Relaxed structures from a DFT study of Si substituting for Al at the metastable form of the coincidence interface of IrAl(110) with O-terminated α-quartz SiO2(0001)

They can include metastable forms and reference structures, such as a clean host or a free molecule. Learned potentials proposed many of the starting structures, and made any amorphous part.

A periodic cell (Al62Ir63O72Si31), relaxed in r2SCAN with the first 38 atoms held:
228
Lattice="0 8.4671 0 -14.9678 0 0 -0.5957 -0.9874 24.3808" pbc="T T T"
Al -13.239 5.797 0.033
Ir -11.657 3.868 0.146
Al -4.309 5.951 0.081
Ir -5.744 3.912 0.221
Ir -14.895 3.961 0.208
Ir -8.651 4.042 0.193
Ir -2.749 4.044 0.239
Ir -8.664 8.09 0.151
Ir -14.698 8.233 0.214
Ir -11.919 8.235 0.2
Ir -2.847 8.153 0.22
Ir -5.692 8.268 0.215
Si -12.256 1.557 21.5
Si -9.775 5.786 21.554
Si -14.774 5.717 21.72
Si -7.332 1.705 21.752
Si -2.222 1.683 21.795
Si -4.748 5.97 21.777
O -13.635 0.93 21.986
O -1.036 4.882 22.315
O -11.019 5.281 22.415
O -5.954 1.797 22.627
O -8.52 5.962 22.594
O -3.39 6.124 22.657
O -8.517 1.455 22.835
O -11.308 1.643 22.833
O -3.344 1.231 22.923
O -0.981 1.627 22.895
O -5.862 5.511 22.922
O -13.757 5.891 22.994
Al -14.227 0.885 23.607
Al -2.142 5.131 23.638
Al -4.931 0.855 23.801
Al -7.631 5.021 23.814
Al -10.921 5.033 24.148
Al -10.831 0.613 24.221
Al -1.972 0.691 24.34
Al -7.91 0.736 24.374
Al -13.242 3.763 2.091
Al -10.242 3.791 2.133
Al -10.271 8.015 2.074
Al -1.269 8.02 2.15
Ir -14.772 1.713 2.205
Ir -11.747 1.672 2.183
Ir -8.776 1.663 2.152
Ir -5.775 1.688 2.217
Ir -2.783 1.679 2.197
Al -7.26 3.802 2.174
Al -4.266 3.781 2.197
Al -1.3 3.814 2.232
Ir -14.747 5.907 2.19
Ir -11.766 5.902 2.155
Ir -8.78 5.918 2.179
Ir -5.779 5.914 2.2
Ir -2.767 5.937 2.243
Al -13.281 8.043 2.215
Al -7.258 8.01 2.167
Al -4.274 8.042 2.225
Al -10.286 1.68 4.226
Al -7.27 1.684 4.247
Al -13.272 5.916 4.241
Al -10.266 5.917 4.225
Al -7.284 5.919 4.245
Al -13.257 1.69 4.253
Al -4.267 1.687 4.279
Al -1.287 1.691 4.266
Ir -14.746 3.795 4.312
Ir -11.768 3.802 4.271
Ir -8.773 3.783 4.269
Ir -5.77 3.801 4.308
Ir -2.785 3.803 4.325
Al -4.272 5.924 4.265
Al -1.267 5.926 4.286
Ir -14.764 8.044 4.312
Ir -11.765 8.015 4.277
Ir -8.78 8.038 4.271
Ir -5.776 8.027 4.307
Ir -2.766 8.035 4.329
Ir -8.786 1.687 6.344
Ir -8.776 5.9 6.334
Ir -14.757 1.674 6.401
Ir -11.763 1.671 6.354
Ir -5.766 1.678 6.375
Ir -2.776 1.692 6.4
Al -13.26 3.799 6.424
Al -10.281 3.792 6.387
Al -7.261 3.796 6.388
Al -1.265 3.799 6.432
Ir -14.753 5.924 6.391
Ir -11.771 5.913 6.354
Ir -5.766 5.913 6.376
Ir -2.775 5.909 6.396
Al -13.269 8.032 6.441
Al -10.287 8.033 6.379
Al -7.278 8.035 6.389
Al -4.245 8.039 6.422
Al -4.284 3.798 6.452
Al -1.287 8.042 6.479
Al -7.29 1.7 8.43
Ir -11.724 3.793 8.44
Al -10.257 5.931 8.444
Ir -8.781 8.044 8.402
Al -13.228 1.708 8.498
Al -10.283 1.676 8.53
Ir -14.766 3.813 8.486
Ir -8.738 3.812 8.47
Ir -5.817 3.813 8.533
Ir -2.774 3.801 8.498
Al -13.285 5.9 8.544
Al -7.29 5.924 8.451
Al -4.262 5.937 8.527
Al -1.282 5.944 8.547
Ir -14.736 8.033 8.543
Ir -11.762 8.032 8.477
Ir -5.786 8.044 8.45
Ir -2.807 8.053 8.508
Al -4.282 1.684 8.563
Al -1.309 1.677 8.582
Si -7.229 -0.398 10.509
Ir -8.768 1.482 10.517
Ir -5.862 1.618 10.521
Ir -14.686 1.671 10.498
Ir -11.718 5.773 10.468
Ir -5.857 5.999 10.483
Ir -8.753 6.143 10.491
Ir -11.707 1.779 10.607
Ir -14.788 5.944 10.619
Ir -2.77 6.034 10.585
Ir -2.912 1.597 10.695
Al -10.081 3.85 10.674
Al -4.243 3.894 10.668
Ir -13.234 -0.425 10.861
Ir -7.41 3.764 10.903
Ir -1.218 3.774 10.892
Al -13.297 3.74 11.217
Al -10.586 7.891 11.231
Al -1.185 -0.358 11.316
Al -4.354 7.852 11.343
Al -7.245 5.763 12.534
Al -10.113 1.647 12.6
Al -4.6 1.637 12.624
Al -12.875 6.057 12.596
Al -1.948 5.239 12.803
Al -1.14 2.24 12.872
O -13.153 4.272 13.024
O -10.403 -0.079 13.058
O -4.839 -0.099 13.132
O -1.091 0.305 13.099
O -7.577 4.119 13.107
O -2.294 3.727 13.749
O -6.882 6.79 13.845
O -9.587 2.561 13.935
O -14.821 2.493 14.026
O -1.991 6.501 13.995
O -12.2 6.693 14.04
O -4.576 2.533 14.069
Si -5.876 -0.56 14.359
Si -13.798 3.639 14.428
Si -8.508 3.657 14.373
Si -11.187 7.859 14.429
Si -1.339 7.877 14.484
Si -3.549 3.514 14.79
O -6.707 0.728 14.87
O -9.274 4.969 14.926
O -11.971 0.665 15.021
O -14.549 4.916 15.081
O -4.307 4.889 15.145
O -2.256 0.435 15.348
O -15.042 7.468 15.441
O -12.648 3.126 15.454
O -7.5 3.143 15.528
O -10.048 7.399 15.479
O -4.977 7.388 15.594
Si -6.98 1.734 16.111
O -2.876 2.903 16.12
Si -9.519 6.017 16.129
Si -12.114 1.776 16.183
Si -14.591 6.088 16.191
Si -4.531 6.008 16.289
Si -2.257 1.485 16.578
O -10.672 1.997 16.878
O -13.145 6.29 16.869
O -8.14 6.276 16.929
O -5.618 1.964 16.954
O -8.133 1.151 17.081
O -0.776 1.735 17.131
O -10.638 5.45 17.146
O -3.155 6.27 17.067
O -13.162 1.268 17.311
O -5.643 5.535 17.357
O -0.659 5.619 17.354
O -3.245 0.946 17.732
Si -9.528 1.396 17.857
Si -12.04 5.712 17.9
Si -7.101 5.703 18.02
Si -14.53 1.437 18.147
Si -2.061 5.778 18.133
Si -4.705 1.468 18.188
O -9.954 -0.038 18.465
O -12.503 4.299 18.528
O -7.56 4.257 18.563
O -5.413 0.212 18.881
O -2.547 4.411 18.86
O -14.876 0.09 18.976
O -9.333 2.428 19.086
O -11.877 6.786 19.092
O -14.418 2.66 19.195
O -4.523 2.679 19.245
O -7.047 6.698 19.302
O -1.938 6.897 19.281
Si -10.862 -0.579 19.689
Si -8.484 3.63 19.729
Si -13.356 3.736 19.777
Si -3.554 3.759 19.939
Si -6.259 -0.555 19.998
Si -0.967 -0.529 20.025
O -11.647 0.668 20.308
O -9.446 4.747 20.353
O -14.148 4.961 20.45
O -4.516 4.862 20.635
O -7.273 0.456 20.725
O -1.94 0.606 20.655
O -12.418 3.046 20.884
O -7.536 3.07 20.923
O -9.979 7.231 20.86
O -2.674 3.045 21.103
O -5.216 7.354 21.116
O -15.189 7.196 21.234

A periodic cell (Al62Ir63O72Si31), relaxed in r2SCAN with the first 38 atoms held:
228
Lattice="0 8.4671 0 -14.9678 0 0 -0.5957 -0.9874 24.3808" pbc="T T T"
Al -13.239 5.797 0.033
Ir -11.657 3.868 0.146
Al -4.309 5.951 0.081
Ir -5.744 3.912 0.221
Ir -14.895 3.961 0.208
Ir -8.651 4.042 0.193
Ir -2.749 4.044 0.239
Ir -8.664 8.09 0.151
Ir -14.698 8.233 0.214
Ir -11.919 8.235 0.2
Ir -2.847 8.153 0.22
Ir -5.692 8.268 0.215
Si -12.256 1.557 21.5
Si -9.775 5.786 21.554
Si -14.774 5.717 21.72
Si -7.332 1.705 21.752
Si -2.222 1.683 21.795
Si -4.748 5.97 21.777
O -13.635 0.93 21.986
O -1.036 4.882 22.315
O -11.019 5.281 22.415
O -5.954 1.797 22.627
O -8.52 5.962 22.594
O -3.39 6.124 22.657
O -8.517 1.455 22.835
O -11.308 1.643 22.833
O -3.344 1.231 22.923
O -0.981 1.627 22.895
O -5.862 5.511 22.922
O -13.757 5.891 22.994
Al -14.227 0.885 23.607
Al -2.142 5.131 23.638
Al -4.931 0.855 23.801
Al -7.631 5.021 23.814
Al -10.921 5.033 24.148
Al -10.831 0.613 24.221
Al -1.972 0.691 24.34
Al -7.91 0.736 24.374
Al -13.242 3.761 2.09
Al -10.24 3.789 2.132
Al -10.269 8.013 2.076
Al -1.271 8.019 2.149
Ir -14.773 1.711 2.203
Ir -11.745 1.669 2.183
Ir -8.776 1.661 2.155
Ir -5.777 1.686 2.218
Ir -2.786 1.677 2.197
Al -7.26 3.8 2.174
Al -4.267 3.78 2.196
Al -1.302 3.813 2.229
Ir -14.749 5.906 2.188
Ir -11.765 5.9 2.156
Ir -8.78 5.916 2.183
Ir -5.781 5.914 2.2
Ir -2.77 5.936 2.244
Al -13.28 8.04 2.215
Al -7.259 8.008 2.169
Al -4.277 8.041 2.227
Al -13.259 1.686 4.247
Al -10.282 1.675 4.23
Al -13.275 5.914 4.236
Al -10.263 5.916 4.229
Al -7.282 5.918 4.248
Al -7.27 1.679 4.252
Al -4.272 1.684 4.281
Al -1.29 1.688 4.262
Ir -14.748 3.793 4.306
Ir -11.767 3.798 4.27
Ir -8.772 3.779 4.275
Ir -5.772 3.799 4.306
Ir -2.786 3.802 4.321
Al -4.276 5.923 4.268
Al -1.269 5.925 4.284
Ir -14.766 8.041 4.309
Ir -11.764 8.013 4.278
Ir -8.777 8.034 4.281
Ir -5.779 8.025 4.313
Ir -2.769 8.033 4.33
Ir -11.774 5.909 6.349
Ir -8.767 5.897 6.345
Ir -14.758 1.671 6.394
Ir -11.769 1.665 6.351
Ir -8.78 1.68 6.361
Ir -5.771 1.677 6.379
Ir -2.776 1.688 6.396
Al -13.268 3.797 6.411
Al -10.274 3.788 6.384
Al -7.258 3.791 6.39
Al -4.281 3.796 6.443
Al -1.268 3.797 6.424
Ir -14.753 5.921 6.389
Ir -5.77 5.909 6.38
Ir -2.775 5.908 6.394
Al -13.275 8.026 6.437
Al -10.281 8.028 6.383
Al -7.277 8.031 6.417
Al -4.256 8.036 6.434
Al -1.286 8.038 6.477
Ir -11.729 3.789 8.427
Al -10.268 5.937 8.406
Ir -8.803 8.038 8.444
Al -13.242 1.704 8.498
Al -10.312 1.657 8.493
Al -7.283 1.671 8.469
Al -4.268 1.682 8.548
Ir -14.768 3.812 8.475
Ir -8.758 3.803 8.491
Ir -5.821 3.81 8.513
Ir -2.77 3.8 8.49
Al -7.291 5.94 8.488
Al -4.258 5.933 8.514
Ir -14.733 8.026 8.544
Ir -11.774 8.018 8.484
Ir -5.77 8.041 8.464
Ir -2.799 8.05 8.508
Al -1.305 1.674 8.573
Al -13.288 5.89 8.563
Al -1.281 5.94 8.551
Ir -8.855 1.632 10.488
Ir -14.703 1.655 10.498
Ir -5.795 1.655 10.519
Si -10.133 3.835 10.547
Ir -11.684 5.73 10.473
Ir -8.824 5.991 10.489
Ir -5.817 5.965 10.486
Al -7.311 -0.388 10.64
Ir -11.733 1.868 10.601
Ir -14.79 5.97 10.637
Ir -2.773 6.037 10.581
Ir -2.884 1.6 10.685
Al -4.237 3.887 10.666
Ir -13.18 -0.408 10.84
Ir -7.298 3.764 10.879
Ir -1.229 3.783 10.892
Al -13.419 3.753 11.241
Al -10.504 7.907 11.175
Al -1.201 -0.357 11.328
Al -4.395 7.861 11.32
Al -7.235 5.767 12.517
Al -4.569 1.626 12.633
Al -10.093 1.66 12.601
Al -12.903 6.077 12.578
Al -1.933 5.244 12.804
Al -1.124 2.236 12.865
O -10.405 -0.066 13.029
O -13.157 4.285 13.025
O -4.822 -0.103 13.139
O -1.091 0.307 13.109
O -7.579 4.133 13.098
O -2.282 3.734 13.751
O -6.892 6.816 13.82
O -9.573 2.557 13.945
O -14.81 2.496 14.024
O -1.995 6.504 13.997
O -12.213 6.713 14.014
O -4.556 2.527 14.073
Si -5.873 -0.554 14.357
Si -13.794 3.647 14.431
Si -8.499 3.665 14.366
Si -11.186 7.869 14.401
Si -1.345 7.879 14.491
Si -3.536 3.517 14.792
O -6.699 0.736 14.869
O -9.271 4.972 14.923
O -11.961 0.679 15.002
O -14.553 4.918 15.086
O -4.305 4.887 15.145
O -2.263 0.434 15.356
O -15.047 7.469 15.447
O -12.643 3.135 15.456
O -7.486 3.154 15.521
O -10.051 7.4 15.452
O -4.989 7.38 15.596
Si -6.975 1.744 16.107
O -2.865 2.91 16.125
Si -9.521 6.025 16.118
Si -12.11 1.778 16.174
Si -14.595 6.09 16.195
Si -4.535 6.003 16.29
Si -2.256 1.487 16.582
O -10.672 1.998 16.878
O -13.148 6.293 16.87
O -8.144 6.286 16.924
O -5.615 1.97 16.956
O -8.132 1.162 17.075
O -0.773 1.732 17.131
O -10.64 5.462 17.137
O -3.16 6.269 17.07
O -13.161 1.262 17.297
O -5.649 5.529 17.357
O -0.662 5.62 17.358
O -3.244 0.952 17.737
Si -9.526 1.399 17.854
Si -12.039 5.717 17.898
Si -7.108 5.706 18.016
Si -14.524 1.434 18.142
Si -2.065 5.78 18.135
Si -4.706 1.471 18.191
O -9.949 -0.036 18.463
O -12.495 4.305 18.53
O -7.569 4.261 18.558
O -5.416 0.213 18.879
O -2.548 4.413 18.864
O -14.87 0.09 18.976
O -9.334 2.428 19.086
O -11.874 6.791 19.089
O -14.406 2.659 19.187
O -4.526 2.679 19.25
O -7.05 6.7 19.299
O -1.939 6.902 19.28
Si -10.858 -0.576 19.688
Si -8.486 3.63 19.728
Si -13.352 3.737 19.776
Si -3.555 3.759 19.942
Si -6.26 -0.555 19.997
Si -0.964 -0.527 20.024
O -11.644 0.669 20.308
O -9.448 4.746 20.354
O -14.149 4.959 20.45
O -4.517 4.861 20.637
O -7.273 0.455 20.727
O -1.936 0.609 20.654
O -12.416 3.046 20.885
O -7.535 3.069 20.92
O -9.978 7.231 20.858
O -2.675 3.046 21.105
O -5.216 7.353 21.114
O -15.189 7.195 21.233

A periodic cell (Al62Ir63O72Si31), relaxed in r2SCAN with the first 38 atoms held:
228
Lattice="0 8.4671 0 -14.9678 0 0 -0.5957 -0.9874 24.3808" pbc="T T T"
Al -13.239 5.797 0.033
Ir -11.657 3.868 0.146
Al -4.309 5.951 0.081
Ir -5.744 3.912 0.221
Ir -14.895 3.961 0.208
Ir -8.651 4.042 0.193
Ir -2.749 4.044 0.239
Ir -8.664 8.09 0.151
Ir -14.698 8.233 0.214
Ir -11.919 8.235 0.2
Ir -2.847 8.153 0.22
Ir -5.692 8.268 0.215
Si -12.256 1.557 21.5
Si -9.775 5.786 21.554
Si -14.774 5.717 21.72
Si -7.332 1.705 21.752
Si -2.222 1.683 21.795
Si -4.748 5.97 21.777
O -13.635 0.93 21.986
O -1.036 4.882 22.315
O -11.019 5.281 22.415
O -5.954 1.797 22.627
O -8.52 5.962 22.594
O -3.39 6.124 22.657
O -8.517 1.455 22.835
O -11.308 1.643 22.833
O -3.344 1.231 22.923
O -0.981 1.627 22.895
O -5.862 5.511 22.922
O -13.757 5.891 22.994
Al -14.227 0.885 23.607
Al -2.142 5.131 23.638
Al -4.931 0.855 23.801
Al -7.631 5.021 23.814
Al -10.921 5.033 24.148
Al -10.831 0.613 24.221
Al -1.972 0.691 24.34
Al -7.91 0.736 24.374
Al -13.238 3.764 2.091
Al -10.237 3.791 2.133
Al -10.265 8.015 2.076
Al -1.267 8.021 2.149
Ir -14.767 1.713 2.202
Ir -11.74 1.671 2.183
Ir -8.772 1.662 2.154
Ir -5.772 1.687 2.218
Ir -2.781 1.679 2.197
Al -7.258 3.802 2.175
Al -4.264 3.781 2.197
Al -1.297 3.815 2.23
Ir -14.743 5.907 2.188
Ir -11.76 5.903 2.155
Ir -8.775 5.918 2.182
Ir -5.777 5.915 2.201
Ir -2.765 5.938 2.243
Al -13.276 8.043 2.215
Al -7.256 8.01 2.169
Al -4.273 8.042 2.227
Al -13.25 1.69 4.249
Al -10.276 1.679 4.231
Al -13.264 5.917 4.238
Al -10.256 5.918 4.229
Al -7.277 5.92 4.25
Al -7.264 1.682 4.252
Al -4.264 1.686 4.28
Al -1.28 1.691 4.261
Ir -14.739 3.796 4.307
Ir -11.759 3.803 4.269
Ir -8.765 3.782 4.272
Ir -5.765 3.8 4.308
Ir -2.778 3.804 4.321
Al -4.269 5.925 4.267
Al -1.261 5.928 4.282
Ir -14.757 8.044 4.309
Ir -11.757 8.016 4.278
Ir -8.771 8.037 4.279
Ir -5.771 8.027 4.312
Ir -2.761 8.036 4.328
Ir -8.764 5.902 6.34
Ir -14.747 1.675 6.395
Ir -11.757 1.673 6.351
Ir -8.772 1.684 6.355
Ir -5.76 1.677 6.38
Ir -2.764 1.691 6.393
Al -13.252 3.801 6.418
Al -10.27 3.793 6.389
Al -7.253 3.797 6.391
Al -4.27 3.799 6.442
Al -1.253 3.8 6.424
Ir -14.743 5.926 6.385
Ir -11.761 5.913 6.353
Ir -5.758 5.913 6.378
Ir -2.763 5.911 6.392
Al -13.259 8.032 6.438
Al -10.272 8.033 6.387
Al -7.269 8.033 6.414
Al -4.242 8.039 6.431
Al -1.275 8.042 6.474
Ir -11.725 3.799 8.442
Al -10.249 5.928 8.441
Ir -8.787 8.033 8.429
Al -13.223 1.709 8.497
Al -10.293 1.68 8.505
Al -7.271 1.678 8.459
Al -4.249 1.687 8.539
Ir -14.755 3.815 8.48
Ir -8.727 3.822 8.464
Ir -5.798 3.827 8.509
Ir -2.752 3.802 8.489
Al -13.276 5.902 8.538
Al -7.276 5.947 8.488
Al -4.238 5.936 8.52
Al -1.265 5.945 8.543
Ir -14.722 8.034 8.541
Ir -11.757 8.032 8.476
Ir -5.749 8.034 8.466
Ir -2.785 8.052 8.509
Al -1.289 1.677 8.572
Ir -8.819 1.594 10.486
Ir -14.685 1.674 10.499
Ir -5.769 1.677 10.503
Ir -11.712 5.799 10.466
Ir -5.819 5.961 10.52
Ir -8.746 6.07 10.548
Al -7.261 -0.353 10.627
Ir -11.716 1.776 10.602
Ir -14.766 5.948 10.614
Ir -2.745 6.036 10.581
Ir -2.866 1.599 10.687
Al -10.111 3.863 10.666
Al -4.204 3.891 10.664
Ir -7.328 3.76 10.82
Ir -13.211 -0.413 10.859
Ir -1.206 3.784 10.894
Al -13.288 3.746 11.211
Al -10.496 7.904 11.219
Al -1.171 -0.362 11.317
Al -4.354 7.87 11.268
Si -7.25 5.753 12.401
Al -4.562 1.61 12.618
Al -10.054 1.672 12.594
Al -12.861 6.064 12.594
Al -1.952 5.224 12.808
Al -1.124 2.225 12.855
O -13.139 4.278 13.023
O -4.841 -0.127 13.106
O -10.379 -0.043 13.063
O -1.092 0.294 13.106
O -7.51 4.311 13.203
O -6.947 6.798 13.642
O -2.302 3.709 13.746
O -9.508 2.635 13.886
O -14.813 2.493 14.017
O -2 6.484 14.003
O -12.173 6.704 14.031
O -4.559 2.467 14.087
Si -5.914 7.873 14.278
Si -13.793 3.641 14.42
Si -8.466 3.726 14.409
Si -11.171 7.878 14.421
Si -1.348 7.863 14.484
O -6.761 0.664 14.836
Si -3.544 3.471 14.794
O -11.966 0.677 15.015
O -9.278 4.97 15.018
O -14.547 4.917 15.073
O -4.324 4.831 15.154
O -2.272 0.406 15.358
O -15.042 7.465 15.433
O -12.65 3.132 15.457
O -7.446 3.122 15.505
O -5.085 7.284 15.521
O -10.037 7.424 15.483
Si -6.98 1.691 16.081
O -2.862 2.882 16.128
Si -12.114 1.782 16.181
Si -14.606 6.084 16.185
Si -9.525 6.058 16.176
Si -4.564 5.963 16.276
Si -2.251 1.461 16.584
O -5.608 1.89 16.915
O -10.668 2.007 16.871
O -13.17 6.289 16.883
O -8.137 6.321 16.96
O -8.142 1.146 17.063
O -0.766 1.709 17.123
O -3.197 6.286 17.05
O -10.647 5.505 17.191
O -13.153 1.265 17.315
O -0.698 5.617 17.327
O -5.658 5.505 17.367
O -3.236 0.932 17.746
Si -9.533 1.39 17.849
Si -12.065 5.73 17.923
Si -7.109 5.702 18.039
Si -14.524 1.428 18.147
Si -2.094 5.791 18.113
Si -4.705 1.45 18.179
O -9.972 -0.045 18.449
O -12.505 4.304 18.535
O -7.591 4.255 18.553
O -2.577 4.425 18.845
O -5.415 0.201 18.884
O -14.869 0.084 18.98
O -9.333 2.41 19.087
O -11.916 6.804 19.116
O -14.419 2.657 19.189
O -4.542 2.683 19.215
O -7.034 6.679 19.332
O -1.949 6.909 19.26
Si -10.87 -0.577 19.688
Si -8.496 3.621 19.73
Si -13.362 3.733 19.779
Si -3.572 3.756 19.927
Si -6.254 -0.559 20.01
Si -0.972 -0.531 20.019
O -11.635 0.679 20.309
O -9.456 4.735 20.359
O -14.155 4.958 20.449
O -4.528 4.857 20.636
O -7.273 0.453 20.727
O -1.939 0.604 20.656
O -9.975 7.225 20.845
O -12.423 3.046 20.886
O -7.535 3.067 20.916
O -2.686 3.035 21.083
O -5.205 7.361 21.126
O -15.198 7.19 21.227

A periodic cell (Al62Ir63O72Si31), relaxed in r2SCAN with the first 38 atoms held:
228
Lattice="0 8.4671 0 -14.9678 0 0 -0.5957 -0.9874 24.3808" pbc="T T T"
Al -13.239 5.797 0.033
Ir -11.657 3.868 0.146
Al -4.309 5.951 0.081
Ir -5.744 3.912 0.221
Ir -14.895 3.961 0.208
Ir -8.651 4.042 0.193
Ir -2.749 4.044 0.239
Ir -8.664 8.09 0.151
Ir -14.698 8.233 0.214
Ir -11.919 8.235 0.2
Ir -2.847 8.153 0.22
Ir -5.692 8.268 0.215
Si -12.256 1.557 21.5
Si -9.775 5.786 21.554
Si -14.774 5.717 21.72
Si -7.332 1.705 21.752
Si -2.222 1.683 21.795
Si -4.748 5.97 21.777
O -13.635 0.93 21.986
O -1.036 4.882 22.315
O -11.019 5.281 22.415
O -5.954 1.797 22.627
O -8.52 5.962 22.594
O -3.39 6.124 22.657
O -8.517 1.455 22.835
O -11.308 1.643 22.833
O -3.344 1.231 22.923
O -0.981 1.627 22.895
O -5.862 5.511 22.922
O -13.757 5.891 22.994
Al -14.227 0.885 23.607
Al -2.142 5.131 23.638
Al -4.931 0.855 23.801
Al -7.631 5.021 23.814
Al -10.921 5.033 24.148
Al -10.831 0.613 24.221
Al -1.972 0.691 24.34
Al -7.91 0.736 24.374
Al -13.24 3.759 2.09
Al -10.238 3.786 2.133
Al -10.265 8.011 2.075
Al -1.27 8.016 2.149
Ir -14.77 1.709 2.2
Ir -11.742 1.667 2.181
Ir -8.771 1.658 2.153
Ir -5.772 1.683 2.219
Ir -2.783 1.675 2.199
Al -7.257 3.796 2.175
Al -4.265 3.776 2.198
Al -1.3 3.809 2.231
Ir -14.746 5.903 2.185
Ir -11.762 5.898 2.152
Ir -8.775 5.913 2.179
Ir -5.777 5.911 2.2
Ir -2.767 5.933 2.244
Al -13.278 8.038 2.214
Al -7.256 8.005 2.169
Al -4.274 8.038 2.228
Al -13.255 1.682 4.245
Al -10.275 1.671 4.226
Al -13.267 5.908 4.231
Al -10.257 5.909 4.223
Al -7.278 5.912 4.247
Al -7.263 1.674 4.254
Al -4.269 1.679 4.284
Al -1.284 1.683 4.262
Ir -14.744 3.789 4.306
Ir -11.763 3.793 4.267
Ir -8.765 3.773 4.27
Ir -5.766 3.793 4.309
Ir -2.782 3.796 4.327
Al -4.272 5.917 4.268
Al -1.267 5.919 4.28
Ir -14.761 8.036 4.302
Ir -11.758 8.007 4.272
Ir -8.772 8.029 4.276
Ir -5.773 8.019 4.312
Ir -2.766 8.029 4.332
Ir -11.757 1.658 6.341
Ir -11.765 5.899 6.342
Ir -8.766 5.887 6.335
Ir -14.755 1.661 6.386
Ir -8.773 1.672 6.351
Ir -5.76 1.667 6.384
Ir -2.77 1.681 6.404
Al -13.267 3.786 6.421
Al -10.271 3.778 6.383
Al -7.253 3.781 6.395
Al -1.259 3.788 6.436
Ir -14.749 5.916 6.376
Ir -5.762 5.899 6.377
Ir -2.769 5.901 6.396
Al -13.259 8.02 6.426
Al -10.273 8.02 6.382
Al -7.269 8.024 6.412
Al -4.25 8.029 6.436
Al -4.269 3.786 6.459
Al -1.282 8.031 6.473
Ir -11.724 3.775 8.427
Al -10.259 5.908 8.424
Ir -8.79 8.024 8.42
Al -13.219 1.699 8.469
Al -10.289 1.662 8.503
Al -7.275 1.659 8.473
Ir -14.771 3.789 8.49
Ir -8.73 3.791 8.462
Ir -5.805 3.789 8.517
Ir -2.76 3.804 8.52
Al -13.273 5.879 8.508
Al -7.281 5.927 8.471
Al -4.26 5.92 8.52
Al -1.253 5.926 8.524
Ir -14.72 8.028 8.524
Ir -11.762 8.015 8.473
Ir -5.756 8.026 8.464
Ir -2.787 8.031 8.517
Al -4.246 1.673 8.57
Al -1.31 1.671 8.568
Ir -8.832 1.538 10.501
Ir -5.78 1.635 10.527
Ir -14.694 1.662 10.474
Ir -11.726 5.753 10.454
Ir -14.727 5.875 10.544
Ir -5.828 5.919 10.475
Ir -8.797 6.021 10.476
Al -7.269 -0.42 10.646
Ir -11.733 1.739 10.581
Ir -2.73 6.043 10.581
Ir -2.858 1.573 10.717
Al -10.119 3.813 10.66
Al -4.227 3.855 10.695
Ir -7.357 3.721 10.86
Ir -13.215 8.007 10.864
Ir -1.257 3.786 11.094
Al -1.105 -0.442 11.197
Al -13.337 3.697 11.222
Al -10.507 7.848 11.206
Al -4.396 7.824 11.283
Al -7.266 5.696 12.498
Al -10.163 1.606 12.589
Al -12.874 6.013 12.585
Al -4.575 1.547 12.652
Al -0.728 1.901 12.701
Si -2.199 5.243 12.713
O -10.403 -0.125 13.05
O -0.912 0.091 13.048
O -13.2 4.239 13.037
O -4.821 -0.197 13.121
O -7.61 4.061 13.085
O -3.312 4.394 13.533
O -6.892 6.714 13.809
O -9.653 2.54 13.912
O -1.786 6.32 13.892
O -12.179 6.626 14.03
O -14.814 2.407 14.096
O -4.723 2.356 14.14
Si -5.844 7.778 14.35
Si -8.531 3.592 14.352
Si -1.219 7.731 14.441
Si -11.166 7.792 14.424
Si -13.788 3.577 14.453
Si -3.84 3.515 14.775
O -11.955 0.586 15.036
O -6.673 0.557 14.95
O -9.25 4.905 14.961
O -14.534 4.791 15.198
O -2.18 0.265 15.274
O -12.588 3.063 15.417
O -14.967 7.352 15.441
O -7.528 3.01 15.469
O -4.903 7.165 15.503
O -10.02 7.337 15.468
O -2.616 2.863 15.623
O -4.7 4.503 15.699
Si -6.987 1.64 16.105
Si -9.468 5.976 16.143
Si -12.088 1.721 16.176
Si -14.52 6.007 16.248
Si -2.192 1.482 16.356
Si -4.564 5.915 16.448
O -10.653 1.957 16.88
O -13.058 6.251 16.868
O -8.071 6.257 16.91
O -0.754 1.721 17.029
O -5.665 1.963 16.975
O -3.062 6.155 16.973
O -8.13 1.077 17.096
O -10.556 5.433 17.21
O -13.155 1.245 17.302
O -3.249 1.09 17.515
O -0.571 5.616 17.452
O -5.571 5.816 17.693
Si -9.513 1.371 17.868
Si -11.978 5.684 17.93
Si -14.546 1.438 18.097
Si -4.682 1.476 18.146
Si -7.119 5.785 18.122
Si -2.023 5.758 18.135
O -9.951 -0.051 18.489
O -12.475 4.277 18.54
O -7.529 4.308 18.614
O -14.914 0.105 18.943
O -5.314 0.18 18.866
O -2.531 4.402 18.868
O -9.295 2.436 19.067
O -14.433 2.669 19.141
O -11.859 6.762 19.124
O -4.489 2.657 19.236
O -1.983 6.92 19.25
O -7.191 6.802 19.379
Si -10.859 -0.585 19.711
Si -8.478 3.643 19.741
Si -13.37 3.725 19.764
Si -3.547 3.753 19.944
Si -6.234 -0.524 19.983
Si -0.987 -0.527 20.002
O -11.649 0.668 20.308
O -9.466 4.752 20.344
O -14.157 4.947 20.45
O -4.513 4.851 20.642
O -7.227 0.523 20.677
O -1.951 0.607 20.65
O -12.44 3.037 20.88
O -9.979 7.245 20.892
O -7.557 3.094 20.96
O -2.668 3.05 21.112
O -5.219 7.348 21.107
O -15.198 7.184 21.198
